Relaxed surfaces of CsBaIr4As4 (P4/mmm)

Miller indices refer to the conventional cell with roughly a = 4.0 Å, c = 13.8 Å. A slab's termination, or an adsorbate's site, needn't be the most stable one. Unless it was free, the lattice is the bulk crystal's, which may come from another functional.

A (001) slab (8 As, 2 Ba, 2 Cs and 8 Ir atoms), relaxed in r2SCAN:
20
Lattice="5.7283 0 0 0 5.7283 0 0 0 30.298" pbc="T T F"
Cs 0 0 8.483
As 2.864 0 10.493
As 0 2.864 10.493
Ir 1.435 1.435 11.891
Ir 4.293 1.435 11.891
Ir 1.435 4.293 11.891
Ir 4.293 4.293 11.891
As 0 0 13.245
As 2.864 2.864 13.269
Ba 2.864 0 15.149
Ba 0 2.864 15.149
As 0 0 17.029
As 2.864 2.864 17.053
Ir 1.429 1.429 18.407
Ir 4.299 1.429 18.407
Ir 1.429 4.299 18.407
Ir 4.299 4.299 18.407
As 2.864 0 19.805
As 0 2.864 19.805
Cs 2.864 2.864 21.815

A (001) slab with As4CsIr4 beyond the crystal's formula (8 As, 1 Ba, 2 Cs and 8 Ir atoms), relaxed in r2SCAN:
19
Lattice="4.0505 0 0 0 4.0505 0 0 0 40.4305" pbc="T T F"
As 0 0 8.188
Ir 2.025 0 9.566
Ir 0 2.025 9.566
As 2.025 2.025 10.919
Cs 0 0 13.251
As 2.025 2.025 15.559
Ir 2.025 0 16.951
Ir 0 2.025 16.951
As 0 0 18.321
Ba 2.025 2.025 20.215
As 0 0 22.109
Ir 2.025 0 23.48
Ir 0 2.025 23.48
As 2.025 2.025 24.871
Cs 0 0 27.179
As 2.025 2.025 29.512
Ir 2.025 0 30.865
Ir 0 2.025 30.865
As 0 0 32.242

A (001) slab with As4BaIr4 beyond the crystal's formula (8 As, 2 Ba, 1 Cs and 8 Ir atoms), relaxed in r2SCAN:
19
Lattice="4.0505 0 0 0 4.0505 0 0 0 39.6068" pbc="T T F"
As 2.025 2.025 8.191
Ir 2.025 0 9.587
Ir 0 2.025 9.587
As 0 0 10.937
Ba 2.025 2.025 12.855
As 0 0 14.733
Ir 2.025 0 16.103
Ir 0 2.025 16.103
As 2.025 2.025 17.496
Cs 0 0 19.803
As 2.025 2.025 22.111
Ir 2.025 0 23.503
Ir 0 2.025 23.503
As 0 0 24.874
Ba 2.025 2.025 26.752
As 0 0 28.67
Ir 2.025 0 30.02
Ir 0 2.025 30.02
As 2.025 2.025 31.416

A (001) slab with Cs beyond the crystal's formula (4 As, 1 Ba, 2 Cs and 4 Ir atoms), relaxed in r2SCAN:
11
Lattice="4.0505 0 0 0 4.0505 0 0 0 30.298" pbc="T T F"
Cs 0 0 8.49
As 2.025 2.025 10.495
Ir 2.025 0 11.888
Ir 0 2.025 11.888
As 0 0 13.267
Ba 2.025 2.025 15.149
As 0 0 17.031
Ir 2.025 0 18.41
Ir 0 2.025 18.41
As 2.025 2.025 19.803
Cs 0 0 21.808
